Relaxed crystal structures

Cu2HgGeTeS3 (Cm), relaxed in r2SCAN:
{"group": "Cm", "cell": {"a": 8.054, "b": 8.012, "c": 6.686, "beta": 125.64}, "sites": [["Cu", "4b", 0, 0.223, 0], ["Hg", "2a", 0.4897, 0, 0.4715], ["Ge", "2a", 0.9615, 0, 0.4616], ["Te", "2a", 0.3536, 0, 0.7639], ["S", "2a", 0.8819, 0, 0.7364], ["S", "4b", 0.346, 0.2754, 0.2049]]}

PbCu2HgTeS3 (Cm), relaxed in r2SCAN:
{"group": "Cm", "cell": {"a": 8.138, "b": 8.219, "c": 7.079, "beta": 124.96}, "sites": [["Cu", "4b", 0, 0.2242, 0], ["Hg", "2a", 0.4827, 0, 0.4613], ["Pb", "2a", 0.9626, 0, 0.4703], ["Te", "2a", 0.3917, 0, 0.7832], ["S", "2a", 0.8739, 0, 0.7727], ["S", "4b", 0.3444, 0.2486, 0.1879]]}

Cu2GeS3 (Cc), relaxed in HSEsol:
{"group": "Cc", "cell": {"a": 6.384, "b": 11.175, "c": 6.378, "beta": 108.72}, "sites": [["Ge", "4a", 0, 0.0866, 0], ["Cu", "4a", -0.0226, 0.4138, -0.0203], ["Cu", "4a", -0.0175, 0.7528, -0.0205], ["S", "4a", 0.3603, 0.0842, 0.1021], ["S", "4a", 0.3604, 0.4199, 0.1175], ["S", "4a", 0.3594, 0.7447, 0.1046]]}
